Relaxed point defects in Nd3InSe6 (P21212)

Each is one defect in a periodic cell, named by the atoms that it adds and removes. Nearby atoms may have rearranged, and its site needn't be the most stable one. Unless it was free, the lattice is the bulk crystal's, which may come from another functional.

One Se vacancy (In12Nd36Se71, charge +2), relaxed in r2SCAN:
119
Lattice="0 0 12.4576 14.3919 0 0 0 17.6411 0" pbc="T T T"
In 7.216 8.849 0.364
Nd 0.525 3.764 1.014
Se 5.546 4.321 1.05
Nd 11.455 6.23 1.013
Nd 3.779 6.881 0.997
Se 14.112 10.532 1.012
Se 5.667 10.767 1.049
Nd 10.841 10.752 0.993
Nd 2.778 11.358 1.014
Nd 13.881 13.703 1.012
Se 4.462 0.322 1.062
Se 12.909 1.544 1.094
Se 9.717 3.803 1.067
Se 8.647 6.838 1.065
Se 8.873 13.308 1.051
Se 4.651 13.791 1.072
Se 1.486 16.022 1.099
Se 9.912 17.317 1.059
In 7.189 17.63 1.06
Se 12.808 4.612 3.013
Se 2.478 5.052 2.98
Se 11.74 8.47 3.027
Se 2.648 9.065 3.031
Se 8.689 10.387 3.049
Se 7.47 1.801 3.143
Se 1.535 1.94 3.134
Nd 10.733 1.883 3.149
Nd 4.432 2.526 3.129
Se 5.748 7.246 3.115
Se 11.864 12.649 3.079
Nd 6.692 12.751 3.136
Se 1.656 13.106 3.094
Nd 9.952 15.11 3.132
Se 12.873 15.681 3.087
Se 6.907 15.825 3.14
Nd 7.692 4.861 3.159
Nd 3.657 15.728 3.161
In 14.361 9.057 3.292
In 14.378 17.636 3.805
In 7.244 8.837 4.619
Nd 3.545 6.895 5.143
Se 0.29 7.024 5.136
Nd 10.828 10.766 5.144
Se 4.469 0.318 5.21
Se 12.899 1.639 5.223
Se 9.768 3.831 5.206
Nd 0.518 3.935 5.161
Se 5.492 4.317 5.201
Nd 11.637 6.286 5.167
Se 8.737 6.836 5.211
Se 5.667 10.779 5.195
Nd 2.77 11.358 5.173
Se 8.869 13.317 5.202
Se 4.648 13.797 5.218
Nd 13.879 13.758 5.173
Se 9.922 17.326 5.207
In 7.193 17.638 5.216
Se 14.082 10.707 5.281
Se 1.488 16.045 5.253
Se 12.74 4.52 7.249
Se 2.534 4.987 7.231
Se 5.716 7.209 7.206
Se 11.676 8.503 7.237
In 0.013 8.735 7.239
Se 2.719 9.13 7.237
Se 8.664 10.406 7.19
Se 11.826 12.697 7.229
Se 12.866 15.717 7.248
Se 7.486 1.82 7.29
Nd 10.741 1.902 7.308
Se 1.509 1.977 7.254
Nd 4.432 2.507 7.288
Nd 7.709 4.872 7.29
Nd 6.68 12.752 7.285
Se 1.699 13.156 7.251
Nd 9.942 15.132 7.287
Nd 3.657 15.728 7.315
Se 6.903 15.823 7.288
In 0.004 0.016 7.953
In 7.192 8.805 8.69
Se 14.083 10.701 9.202
Nd 0.517 3.935 9.324
Nd 11.633 6.29 9.315
Nd 3.54 6.89 9.297
Se 0.286 7.025 9.344
Nd 10.831 10.762 9.274
Nd 2.776 11.353 9.314
Nd 13.877 13.753 9.31
Se 4.468 0.316 9.373
Se 12.903 1.629 9.413
Se 9.773 3.832 9.391
Se 5.494 4.321 9.364
Se 8.732 6.848 9.351
Se 5.674 10.771 9.362
Se 8.868 13.313 9.354
Se 4.649 13.794 9.376
Se 1.48 16.05 9.419
Se 9.921 17.325 9.373
In 7.193 17.637 9.359
In 14.36 9.053 11.193
Se 5.764 7.245 11.299
Se 8.701 10.408 11.349
Se 7.472 1.8 11.435
Se 1.53 1.93 11.366
Nd 4.431 2.523 11.443
Nd 7.703 4.86 11.42
Se 2.651 9.059 11.443
Se 11.861 12.642 11.383
Nd 6.686 12.754 11.438
Se 1.657 13.101 11.399
Nd 9.948 15.105 11.439
Se 12.865 15.668 11.405
Se 6.907 15.824 11.437
Nd 10.738 1.875 11.461
Se 12.812 4.615 11.483
Se 2.482 5.047 11.484
Se 11.738 8.466 11.452
Nd 3.662 15.72 11.469
In 0.024 17.603 12.061

One Se vacancy (In12Nd36Se71, charge +1, atomic moments summing to 0.5 μB), relaxed in r2SCAN:
119
Lattice="0 0 12.4576 14.3919 0 0 0 17.6411 0" pbc="T T T"
In 7.215 8.845 0.368
Nd 0.517 3.779 1.013
Nd 11.459 6.227 1.014
Nd 3.773 6.876 0.997
Se 14.116 10.536 1.012
Nd 10.844 10.746 0.994
Nd 2.779 11.357 1.014
Nd 13.882 13.704 1.012
Se 4.467 0.315 1.063
Se 12.906 1.55 1.092
Se 9.715 3.803 1.066
Se 5.543 4.32 1.05
Se 8.649 6.836 1.064
Se 5.671 10.77 1.051
Se 8.873 13.309 1.052
Se 4.652 13.794 1.071
Se 1.485 16.024 1.097
Se 9.913 17.317 1.058
In 7.189 17.63 1.059
Se 12.811 4.612 3.016
Se 2.471 5.055 2.982
Se 11.731 8.481 3.029
Se 2.656 9.068 3.037
Se 7.469 1.798 3.142
Se 1.538 1.937 3.126
Nd 10.733 1.89 3.148
Nd 4.427 2.532 3.132
Se 5.746 7.247 3.117
Se 8.688 10.388 3.053
Se 11.866 12.649 3.079
Nd 6.693 12.752 3.138
Se 1.655 13.108 3.094
Nd 9.955 15.108 3.132
Se 12.873 15.682 3.089
Se 6.912 15.822 3.14
Nd 7.687 4.863 3.159
Nd 3.658 15.734 3.159
In 14.36 9.047 3.285
In 14.38 17.638 3.801
In 7.244 8.835 4.624
Nd 3.543 6.89 5.142
Se 0.289 7.028 5.138
Nd 10.834 10.755 5.147
Se 4.471 0.311 5.211
Se 12.899 1.635 5.221
Se 9.766 3.826 5.205
Nd 0.507 3.937 5.16
Se 5.495 4.316 5.203
Nd 11.635 6.283 5.17
Se 8.74 6.835 5.212
Se 5.669 10.781 5.197
Nd 2.77 11.356 5.174
Se 8.872 13.316 5.202
Se 4.648 13.8 5.217
Nd 13.882 13.755 5.173
Se 9.922 17.327 5.204
In 7.192 17.638 5.216
Se 14.087 10.707 5.274
Se 1.488 16.045 5.251
Se 1.512 1.968 7.249
Se 12.74 4.514 7.248
Se 2.53 4.987 7.232
Se 5.715 7.212 7.207
Se 11.674 8.511 7.236
In 0.011 8.739 7.238
Se 2.722 9.127 7.239
Se 8.66 10.404 7.193
Se 11.827 12.696 7.23
Se 12.866 15.716 7.248
Se 7.484 1.819 7.289
Nd 10.742 1.908 7.308
Nd 4.423 2.513 7.288
Nd 7.705 4.874 7.289
Nd 6.679 12.753 7.286
Se 1.699 13.159 7.253
Nd 9.945 15.13 7.287
Nd 3.658 15.734 7.313
Se 6.907 15.819 7.287
In 0.005 0.015 7.954
In 7.191 8.801 8.696
Se 14.088 10.701 9.209
Nd 0.507 3.936 9.322
Nd 11.63 6.286 9.317
Nd 3.538 6.885 9.297
Se 0.287 7.029 9.339
Nd 10.837 10.751 9.275
Nd 2.777 11.351 9.314
Nd 13.878 13.75 9.31
Se 4.47 0.309 9.374
Se 12.903 1.625 9.414
Se 9.77 3.827 9.391
Se 5.494 4.322 9.361
Se 8.736 6.849 9.354
Se 5.677 10.773 9.364
Se 8.869 13.311 9.353
Se 4.649 13.797 9.376
Se 1.481 16.048 9.418
Se 9.921 17.325 9.373
In 7.192 17.639 9.357
In 14.361 9.043 11.199
Se 5.762 7.247 11.301
Se 7.471 1.797 11.434
Se 1.535 1.93 11.367
Nd 4.427 2.53 11.441
Nd 7.697 4.861 11.418
Se 11.73 8.479 11.448
Se 2.66 9.062 11.441
Se 8.698 10.407 11.35
Se 11.864 12.643 11.382
Nd 6.688 12.755 11.439
Se 1.656 13.103 11.4
Nd 9.95 15.103 11.438
Se 12.866 15.671 11.405
Se 6.911 15.822 11.435
Nd 10.738 1.881 11.462
Se 12.814 4.613 11.477
Se 2.476 5.051 11.484
Nd 3.662 15.727 11.468
In 0.023 17.61 12.062

One Nd vacancy (In12Nd35Se72, charge -3), relaxed in r2SCAN:
119
Lattice="0 0 12.4576 14.3919 0 0 0 17.6411 0" pbc="T T T"
In 7.158 8.916 0.437
Nd 0.504 3.947 1.019
Nd 11.623 6.322 1.014
Se 8.693 6.894 1.042
Se 0.257 6.972 1.013
Nd 3.518 7.01 0.99
Se 13.942 10.583 1.013
Nd 10.872 10.724 0.988
Se 5.585 10.821 1.036
Se 8.887 13.328 1.05
Nd 14.033 13.605 1.018
Se 4.471 0.336 1.066
Se 12.913 1.595 1.088
Se 9.741 3.855 1.062
Se 5.518 4.332 1.053
Se 4.733 13.921 1.08
Se 1.486 16.065 1.114
Se 9.92 17.333 1.058
In 7.187 17.63 1.06
Se 7.492 1.825 3.131
Nd 10.741 1.916 3.145
Se 1.508 1.974 3.105
Nd 4.432 2.525 3.131
Se 12.694 4.485 3.095
Nd 7.702 4.897 3.122
Se 2.554 4.971 3.07
Se 5.712 7.214 3.063
Se 11.662 8.476 3.115
In 0.046 8.862 3.059
Se 2.716 9.045 3.127
Se 8.696 10.427 3.07
Nd 6.644 12.736 3.083
Se 11.854 12.658 3.094
Se 1.665 13.175 3.129
Nd 9.979 15.1 3.132
Se 12.888 15.66 3.077
Nd 3.638 15.665 3.158
Se 6.936 15.845 3.157
In 14.388 17.63 3.738
In 7.187 8.829 4.516
Nd 2.745 11.339 5.04
Nd 3.509 6.943 5.137
Nd 10.866 10.741 5.148
In 7.202 0.001 5.208
Se 4.474 0.318 5.218
Se 12.91 1.602 5.233
Se 9.737 3.836 5.216
Nd 0.503 3.953 5.165
Se 5.525 4.306 5.208
Nd 11.623 6.297 5.164
Se 8.702 6.855 5.2
Se 0.233 6.981 5.171
Se 14.087 10.619 5.179
Se 5.68 10.788 5.206
Se 8.864 13.331 5.197
Nd 13.938 13.709 5.154
Se 4.663 13.8 5.233
Se 9.934 17.333 5.217
Se 1.464 16.101 5.303
Se 12.697 4.477 7.247
Se 2.542 4.985 7.239
Se 5.706 7.224 7.211
Se 11.658 8.494 7.241
In 0.015 8.806 7.244
Se 2.711 9.14 7.241
Se 8.679 10.414 7.21
Se 11.85 12.663 7.236
Se 7.49 1.812 7.291
Nd 10.751 1.911 7.305
Se 1.507 1.995 7.252
Nd 4.427 2.524 7.288
Nd 7.696 4.887 7.283
Nd 6.688 12.751 7.289
Se 1.704 13.106 7.256
Nd 9.962 15.101 7.288
Nd 3.635 15.7 7.323
Se 12.868 15.673 7.254
Se 6.911 15.837 7.289
In 0.015 17.634 7.872
In 7.187 8.823 8.704
Nd 0.502 3.948 9.327
Nd 11.627 6.293 9.318
Se 8.708 6.846 9.345
Nd 3.524 6.941 9.326
Se 0.235 6.978 9.314
Se 14.089 10.618 9.307
Nd 10.863 10.74 9.3
Se 5.678 10.795 9.346
Nd 13.934 13.705 9.346
In 7.201 0.001 9.37
Se 4.472 0.319 9.369
Se 12.917 1.59 9.391
Se 9.737 3.835 9.372
Se 5.524 4.309 9.359
Se 8.865 13.337 9.364
Se 4.663 13.802 9.372
Se 1.471 16.08 9.4
Se 9.933 17.332 9.364
Nd 2.743 11.338 9.457
Se 2.711 9.039 11.348
Se 8.697 10.418 11.335
Se 7.491 1.825 11.447
Se 1.508 1.973 11.413
Nd 4.432 2.523 11.448
Se 12.697 4.484 11.406
Nd 7.695 4.908 11.444
Se 2.553 4.969 11.399
Se 5.729 7.246 11.369
Se 11.663 8.473 11.368
In 0.043 8.855 11.425
Se 11.853 12.657 11.379
Se 1.664 13.173 11.379
Nd 9.977 15.1 11.442
Se 12.882 15.649 11.443
Se 6.933 15.844 11.426
Nd 10.747 1.915 11.455
Nd 6.646 12.733 11.488
Nd 3.643 15.656 11.495
In 0.005 17.624 12.05

One Nd vacancy (In12Nd35Se72, charge -2, atomic moments summing to 0.7 μB), relaxed in r2SCAN:
119
Lattice="0 0 12.4576 14.3919 0 0 0 17.6411 0" pbc="T T T"
In 7.142 8.917 0.445
Nd 0.501 3.946 1.018
Nd 11.622 6.324 1.013
Se 8.689 6.897 1.045
Se 0.253 6.971 1.014
Nd 3.505 7.005 0.993
Se 13.953 10.591 1.014
Nd 10.876 10.719 0.99
Se 5.578 10.864 1.04
Nd 14.021 13.607 1.018
In 7.194 0 1.058
Se 4.47 0.325 1.063
Se 12.913 1.59 1.093
Se 9.736 3.857 1.063
Se 5.521 4.323 1.053
Se 8.886 13.325 1.055
Se 4.768 13.962 1.076
Se 1.5 16.065 1.101
Se 9.921 17.324 1.061
Se 7.487 1.815 3.135
Nd 10.741 1.92 3.149
Se 1.508 1.972 3.106
Nd 4.427 2.532 3.134
Se 12.691 4.488 3.095
Nd 7.702 4.902 3.124
Se 2.549 4.97 3.073
Se 5.71 7.223 3.055
Se 11.662 8.48 3.117
In 0.05 8.858 3.056
Se 2.721 9.044 3.127
Se 8.688 10.408 3.06
Nd 6.668 12.72 3.111
Se 11.854 12.658 3.093
Se 1.681 13.148 3.103
Nd 9.987 15.095 3.134
Se 12.894 15.654 3.072
Se 6.909 15.834 3.134
Nd 3.621 15.703 3.179
In 14.381 17.634 3.729
In 7.184 8.822 4.531
Nd 2.753 11.321 5.046
Nd 3.506 6.941 5.137
Nd 10.866 10.736 5.15
In 7.194 0.002 5.213
Se 4.472 0.324 5.223
Se 12.908 1.592 5.24
Se 9.735 3.836 5.217
Nd 0.497 3.953 5.169
Se 5.525 4.31 5.206
Nd 11.627 6.298 5.17
Se 8.704 6.854 5.205
Se 0.235 6.988 5.168
Se 14.095 10.622 5.171
Se 5.682 10.788 5.217
Se 8.872 13.326 5.2
Nd 13.941 13.705 5.153
Se 4.654 13.804 5.22
Se 9.922 17.325 5.209
Se 1.464 16.095 5.295
Se 2.54 4.982 7.238
Se 5.707 7.226 7.208
Se 11.663 8.504 7.244
In 0.019 8.808 7.243
Se 2.715 9.138 7.242
Se 8.682 10.417 7.215
Se 11.85 12.66 7.237
Se 7.489 1.811 7.29
Nd 10.747 1.914 7.308
Se 1.511 1.989 7.253
Nd 4.428 2.536 7.291
Se 12.693 4.474 7.251
Nd 7.698 4.889 7.286
Nd 6.688 12.75 7.287
Se 1.714 13.098 7.255
Nd 9.967 15.099 7.286
Nd 3.641 15.703 7.318
Se 12.871 15.663 7.254
Se 6.91 15.831 7.288
In 0.003 17.639 7.858
In 7.188 8.82 8.702
Nd 0.497 3.95 9.326
Nd 11.63 6.295 9.316
Se 8.71 6.848 9.349
Nd 3.519 6.939 9.323
Se 0.236 6.987 9.32
Se 14.095 10.62 9.316
Nd 10.864 10.737 9.305
Se 5.682 10.796 9.344
Nd 13.941 13.7 9.344
In 7.195 0.003 9.365
Se 4.471 0.323 9.366
Se 12.913 1.582 9.397
Se 9.736 3.835 9.376
Se 5.523 4.32 9.365
Se 8.871 13.332 9.358
Se 4.659 13.808 9.383
Se 1.469 16.077 9.389
Se 9.923 17.326 9.37
Nd 2.751 11.323 9.453
Se 2.717 9.038 11.35
Se 8.691 10.404 11.346
Se 7.487 1.817 11.442
Se 1.511 1.972 11.41
Nd 4.428 2.531 11.442
Se 12.693 4.485 11.406
Nd 7.696 4.913 11.446
Se 2.55 4.969 11.398
Se 5.722 7.254 11.375
Se 11.662 8.479 11.368
In 0.047 8.854 11.43
Se 11.857 12.658 11.379
Se 1.677 13.149 11.403
Nd 9.984 15.094 11.441
Se 12.888 15.644 11.439
Se 6.915 15.839 11.44
Nd 10.746 1.918 11.459
Nd 6.674 12.724 11.466
Nd 3.627 15.706 11.454
In 14.388 17.631 12.034

One In vacancy (In11Nd36Se72, charge -3), relaxed in r2SCAN:
119
Lattice="0 0 12.4576 14.3919 0 0 0 17.6411 0" pbc="T T T"
In 7.196 8.82 0.549
Se 4.477 0.336 1.043
Se 12.931 1.591 1.02
Nd 11.661 6.25 1.038
Nd 3.565 6.923 1.014
Se 0.298 7.003 1.041
Se 14.094 10.637 1.041
Nd 10.828 10.718 1.014
Nd 2.731 11.391 1.037
Se 1.459 16.047 1.019
Se 9.914 17.306 1.042
In 7.196 0 1.072
Se 9.788 3.804 1.081
Nd 0.583 3.855 1.091
Se 5.53 4.339 1.058
Se 8.743 6.822 1.06
Se 5.648 10.819 1.056
Se 8.857 13.3 1.055
Se 4.604 13.837 1.078
Nd 13.802 13.785 1.087
Se 7.512 1.807 3.135
Nd 10.865 1.786 3.15
Se 1.561 1.904 3.117
Nd 4.335 2.552 3.132
Se 12.752 4.451 3.121
Nd 7.733 4.845 3.135
Se 2.571 5.08 3.107
Se 5.761 7.258 3.073
Se 11.663 8.469 3.11
In -0.001 8.821 3.115
Se 2.728 9.171 3.106
Se 8.628 10.382 3.072
Se 11.821 12.56 3.111
Nd 6.657 12.796 3.133
Se 1.637 13.189 3.115
Nd 10.057 15.087 3.126
Se 12.832 15.736 3.109
Se 6.879 15.834 3.133
Nd 3.526 15.854 3.152
In 7.195 8.82 4.692
Nd 0.577 3.842 5.143
Nd 13.817 13.797 5.14
In 7.195 0.001 5.193
Se 4.48 0.342 5.227
Se 9.781 3.812 5.197
Se 5.538 4.343 5.206
Nd 11.661 6.254 5.186
Se 8.741 6.825 5.208
Nd 3.564 6.923 5.171
Se 0.298 6.999 5.185
Se 14.092 10.642 5.186
Nd 10.825 10.717 5.169
Se 5.649 10.817 5.205
Nd 2.729 11.386 5.184
Se 8.855 13.299 5.203
Se 4.61 13.828 5.197
Se 9.91 17.297 5.223
Se 12.948 1.558 5.258
Se 1.442 16.084 5.258
In -0.001 0.001 6.924
Se 5.76 7.254 7.23
Se 8.631 10.386 7.227
Se 7.498 1.817 7.284
Nd 10.857 1.911 7.306
Se 1.576 1.997 7.306
Nd 4.468 2.535 7.28
Se 12.754 4.529 7.278
Nd 7.739 4.869 7.282
Se 2.572 5.001 7.26
Se 11.661 8.5 7.258
In -0.001 8.821 7.254
Se 2.73 9.143 7.256
Se 11.819 12.639 7.261
Nd 6.655 12.773 7.28
Se 1.639 13.111 7.274
Nd 9.923 15.104 7.28
Se 12.816 15.642 7.296
Nd 3.532 15.73 7.309
Se 6.893 15.824 7.282
In 7.196 8.821 8.846
Se 12.965 1.512 9.341
Nd 0.491 3.896 9.348
Nd 11.651 6.289 9.338
Nd 3.566 6.902 9.323
Se 0.305 7.013 9.34
Se 14.085 10.626 9.342
Nd 10.825 10.738 9.32
Nd 2.738 11.352 9.341
Nd 13.901 13.743 9.342
Se 1.423 16.129 9.342
In 7.195 -0.001 9.357
Se 4.479 0.329 9.359
Se 9.769 3.848 9.366
Se 5.549 4.343 9.363
Se 8.733 6.833 9.368
Se 5.655 10.808 9.361
Se 8.844 13.3 9.364
Se 4.621 13.792 9.362
Se 9.91 17.312 9.358
Se 7.496 1.81 11.439
Nd 10.855 1.908 11.396
Se 1.561 1.977 11.406
Nd 4.458 2.528 11.439
Se 12.751 4.522 11.413
Se 2.573 4.994 11.412
Se 5.762 7.257 11.377
Se 11.662 8.497 11.422
In 0 8.819 11.423
Se 2.729 9.143 11.418
Se 8.629 10.384 11.377
Se 11.818 12.646 11.411
Nd 6.653 12.778 11.448
Se 1.637 13.118 11.412
Nd 9.935 15.114 11.442
Nd 3.536 15.732 11.396
Se 12.833 15.665 11.396
Se 6.897 15.83 11.438
Nd 7.737 4.862 11.452
In 0 -0.001 11.96

One In vacancy (In11Nd36Se72, charge -2, atomic moments summing to 0.6 μB), relaxed in r2SCAN:
119
Lattice="0 0 12.4576 14.3919 0 0 0 17.6411 0" pbc="T T T"
In 7.196 8.82 0.542
Se 4.473 0.329 1.046
Se 12.933 1.558 1.036
Nd 11.653 6.26 1.037
Nd 3.566 6.908 1.015
Se 0.295 7.001 1.039
Se 14.094 10.639 1.043
Nd 10.829 10.728 1.012
Nd 2.739 11.379 1.04
Se 1.456 16.083 1.032
Se 9.918 17.311 1.046
In 7.195 0.001 1.062
Se 9.783 3.81 1.077
Nd 0.562 3.865 1.069
Se 5.535 4.332 1.059
Se 8.738 6.826 1.062
Se 5.652 10.815 1.058
Se 8.859 13.31 1.061
Se 4.607 13.832 1.075
Nd 13.838 13.772 1.066
Se 7.507 1.808 3.131
Nd 10.846 1.815 3.147
Se 1.562 1.929 3.117
Nd 4.384 2.533 3.128
Se 12.752 4.458 3.118
Nd 7.735 4.853 3.136
Se 2.546 5.024 3.111
Se 5.753 7.252 3.073
Se 11.664 8.488 3.11
In 0 8.82 3.113
Se 2.727 9.156 3.109
Se 8.641 10.392 3.074
Se 11.848 12.627 3.108
Nd 6.654 12.787 3.132
Se 1.639 13.182 3.116
Nd 9.995 15.112 3.133
Se 12.828 15.701 3.124
Nd 3.54 15.83 3.149
Se 6.881 15.832 3.131
In 7.196 8.821 4.692
In 7.193 0.001 5.199
Se 4.475 0.334 5.221
Se 12.946 1.519 5.242
Se 9.78 3.817 5.202
Nd 0.55 3.856 5.159
Se 5.535 4.337 5.2
Nd 11.655 6.264 5.182
Se 8.739 6.827 5.207
Nd 3.562 6.914 5.175
Se 0.297 7.001 5.185
Se 14.094 10.638 5.188
Nd 10.826 10.73 5.175
Se 5.653 10.814 5.203
Nd 2.737 11.377 5.186
Se 8.854 13.304 5.2
Se 4.61 13.824 5.197
Nd 13.844 13.777 5.166
Se 1.439 16.115 5.242
Se 9.913 17.308 5.221
In 0.001 -0.001 6.965
Se 5.755 7.252 7.225
Se 8.637 10.39 7.226
Se 7.498 1.811 7.284
Nd 10.854 1.913 7.309
Se 1.573 2.001 7.296
Nd 4.468 2.536 7.28
Se 12.746 4.517 7.268
Nd 7.733 4.868 7.282
Se 2.567 4.997 7.259
Se 11.663 8.5 7.256
In 0 8.82 7.262
Se 2.73 9.139 7.254
Se 11.825 12.643 7.262
Nd 6.655 12.773 7.281
Se 1.642 13.12 7.271
Nd 9.924 15.106 7.281
Se 12.82 15.637 7.296
Nd 3.534 15.725 7.309
Se 6.894 15.829 7.282
In 7.195 8.82 8.843
Se 12.969 1.508 9.347
Nd 0.49 3.897 9.343
Nd 11.651 6.289 9.338
Nd 3.565 6.899 9.322
Se 0.301 7.009 9.342
Se 14.09 10.631 9.344
Nd 10.827 10.74 9.322
Nd 2.741 11.349 9.34
Nd 13.9 13.742 9.347
Se 1.42 16.131 9.343
In 7.195 0 9.362
Se 4.478 0.326 9.357
Se 9.769 3.851 9.364
Se 5.546 4.34 9.363
Se 8.733 6.835 9.364
Se 5.659 10.807 9.362
Se 8.845 13.3 9.362
Se 4.622 13.79 9.366
Se 9.912 17.314 9.355
Se 7.497 1.815 11.441
Nd 10.851 1.913 11.398
Se 1.558 1.983 11.4
Nd 4.458 2.526 11.436
Se 12.748 4.516 11.418
Nd 7.736 4.867 11.449
Se 2.567 4.991 11.41
Se 5.754 7.253 11.38
Se 11.662 8.499 11.422
In -0.001 8.819 11.421
Se 2.728 9.142 11.421
Se 8.637 10.388 11.38
Se 11.825 12.649 11.414
Nd 6.657 12.774 11.449
Se 1.647 13.126 11.417
Nd 9.934 15.114 11.436
Nd 3.541 15.731 11.399
Se 12.834 15.658 11.403
Se 6.896 15.826 11.44
In 14.39 0.002 11.91

One interstitial Se atom (In12Nd36Se73, charge -2), loosely relaxed in r2SCAN:
121
Lattice="0 0 12.4576 14.3919 0 0 0 17.6411 0" pbc="T T T"
In 7.113 8.764 0.424
Se 3.001 3.465 1.046
Nd 0.277 3.785 0.974
Nd 3.575 6.305 0.978
Nd 11.658 6.311 1.005
Se 0.321 6.925 1.01
Se 8.779 6.898 1.048
Se 14.109 10.615 1.018
Nd 10.826 10.706 0.997
Nd 2.76 11.303 1.018
Nd 13.882 13.705 1.024
Se 4.514 0.224 1.06
Se 12.819 1.487 1.069
Se 9.806 3.844 1.06
Se 5.906 4.262 1.058
Se 5.681 10.797 1.058
Se 8.861 13.304 1.056
Se 4.632 13.785 1.075
Se 1.477 16.045 1.087
Se 9.892 17.299 1.064
In 7.191 17.605 1.061
Se 5.741 7.241 3.013
Se 12.686 4.508 3.125
Se 11.688 8.526 3.078
In 0.039 8.79 3.087
Se 2.724 9.178 3.115
Se 8.675 10.427 3.073
Se 11.833 12.66 3.07
Nd 6.677 12.756 3.138
Se 1.665 13.158 3.083
Nd 9.956 15.104 3.137
Se 12.869 15.686 3.123
Se 7.525 1.787 3.151
Se 1.421 1.899 3.187
Nd 10.719 1.915 3.164
Nd 4.489 2.542 3.173
Nd 7.788 4.926 3.156
Nd 3.642 15.75 3.152
Se 6.915 15.799 3.154
Se 2.559 5.123 3.525
In 14.334 0 3.95
In 7.185 8.811 4.533
Nd 10.841 10.751 5.149
Se 4.473 0.306 5.242
Se 9.746 3.852 5.227
Nd 0.512 3.959 5.192
Se 5.616 4.349 5.237
Nd 11.64 6.332 5.165
Se 8.761 6.904 5.224
Se 0.22 7.084 5.216
Nd 3.595 7.08 5.202
Se 14.076 10.676 5.156
Se 5.665 10.787 5.199
Nd 2.741 11.375 5.159
Se 8.87 13.316 5.21
Nd 13.874 13.711 5.178
Se 4.643 13.809 5.221
Se 9.915 17.293 5.216
In 7.189 17.633 5.214
Se 12.821 1.64 5.297
Se 1.495 16.002 5.274
Se 1.518 1.961 7.218
Se 12.687 4.545 7.236
Se 2.569 5.034 7.221
Se 5.799 7.282 7.195
Se 11.61 8.565 7.24
In 14.326 8.901 7.246
Se 2.692 9.217 7.244
Se 8.663 10.457 7.211
Se 11.83 12.679 7.247
Se 7.488 1.792 7.285
Nd 10.675 1.893 7.299
Nd 4.44 2.592 7.282
Nd 7.74 4.9 7.283
Nd 6.671 12.758 7.29
Se 1.661 13.146 7.261
Nd 9.963 15.109 7.291
Nd 3.649 15.731 7.318
Se 12.888 15.699 7.261
Se 6.916 15.806 7.288
In 0.004 0.029 8.009
In 7.233 8.858 8.731
Nd 0.492 3.964 9.237
Nd 3.579 7.034 9.234
Se 4.475 0.297 9.335
Se 12.824 1.631 9.342
Se 9.751 3.851 9.347
Se 5.614 4.336 9.319
Nd 11.634 6.339 9.299
Se 8.754 6.892 9.349
Se 0.229 7.076 9.267
Nd 10.823 10.75 9.317
Se 14.073 10.669 9.34
Nd 2.736 11.358 9.345
Nd 13.871 13.707 9.325
Se 5.66 10.788 9.363
Se 8.867 13.312 9.364
Se 4.641 13.799 9.377
Se 1.48 16.017 9.409
Se 9.915 17.29 9.364
In 7.19 17.627 9.356
Se 2.55 5.058 10.951
Se 1.425 1.892 11.144
Se 12.669 4.516 11.337
Se 7.52 1.78 11.423
Nd 10.712 1.903 11.44
Nd 4.485 2.523 11.394
Nd 7.79 4.906 11.414
Se 5.72 7.173 11.363
Se 11.692 8.526 11.399
In 0.044 8.788 11.407
Se 2.732 9.15 11.378
Se 8.645 10.381 11.375
Nd 6.679 12.744 11.447
Se 11.829 12.655 11.41
Se 1.66 13.146 11.42
Nd 9.948 15.101 11.448
Se 12.863 15.67 11.406
Se 6.914 15.795 11.425
Nd 3.657 15.73 11.476
In 0.025 17.627 12.045
